Relaxed surfaces of CoAsS (Pbca)

Miller indices refer to the conventional cell with roughly a = 5.5 Å, b = 5.6 Å, c = 11.1 Å. A slab's termination, or an adsorbate's site, needn't be the most stable one. Unless it was free, the lattice is the bulk crystal's, which may come from another functional.

A (001) slab (8 As, 8 Co and 8 S atoms), relaxed in r2SCAN:
24
Lattice="5.5533 0 0 0 5.6346 0 0 0 23.6034" pbc="T T F"
S 4.842 1.824 7.023
S 3.488 4.641 7.023
Co 2.874 1.004 7.71
Co 5.456 3.822 7.71
As 0.661 0.374 8.196
As 2.116 3.191 8.196
As 3.444 0.299 9.796
As 4.886 3.116 9.796
Co 0.038 0.97 10.424
Co 2.738 3.788 10.424
S 2.09 1.712 11.021
S 0.687 4.529 11.021
S 4.867 1.105 12.582
S 3.463 3.923 12.582
Co 2.815 1.847 13.18
Co 5.515 4.664 13.18
As 0.667 2.519 13.807
As 2.11 5.336 13.807
As 3.438 2.443 15.408
As 4.892 5.261 15.408
Co 0.098 1.813 15.893
Co 2.679 4.63 15.893
S 2.065 0.993 16.58
S 0.711 3.81 16.58

A (010) slab (16 As, 16 Co and 16 S atoms), relaxed in r2SCAN:
48
Lattice="5.5533 0 0 0 11.1286 0 0 0 24.6807" pbc="T T F"
As 4.746 7.708 7.077
As 1.97 8.985 7.077
Co 2.749 6.903 7.824
Co 5.525 9.79 7.824
S 0.699 0.761 7.856
S 3.475 4.804 7.856
S 0.658 6.311 8.266
S 3.435 10.382 8.266
Co 2.655 1.303 8.717
Co 5.432 4.261 8.717
As 4.857 2.006 9.199
As 2.081 3.558 9.199
As 3.442 7.603 9.83
As 0.665 9.09 9.83
Co 0.01 6.877 10.478
Co 2.787 9.816 10.478
S 2.057 0.762 10.671
S 4.834 4.803 10.671
S 2.077 6.319 11.21
S 4.854 10.374 11.21
Co 0.021 1.368 11.402
Co 2.797 4.196 11.402
As 3.436 2.017 12.046
As 0.66 3.548 12.046
As 4.894 7.581 12.635
As 2.117 9.112 12.635
Co 2.756 6.932 13.279
Co 5.533 9.761 13.279
S 0.699 0.755 13.47
S 3.476 4.81 13.47
S 0.72 6.326 14.01
S 3.496 10.367 14.01
Co 2.767 1.312 14.203
Co 5.543 4.252 14.203
As 4.888 2.038 14.851
As 2.111 3.526 14.851
As 3.473 7.571 15.481
As 0.696 9.122 15.481
Co 0.121 6.868 15.964
Co 2.898 9.825 15.964
S 2.118 0.746 16.415
S 4.895 4.818 16.415
S 2.078 6.325 16.825
S 4.855 10.368 16.825
Co 0.028 1.339 16.857
Co 2.805 4.225 16.857
As 3.584 2.144 17.604
As 0.807 3.42 17.604
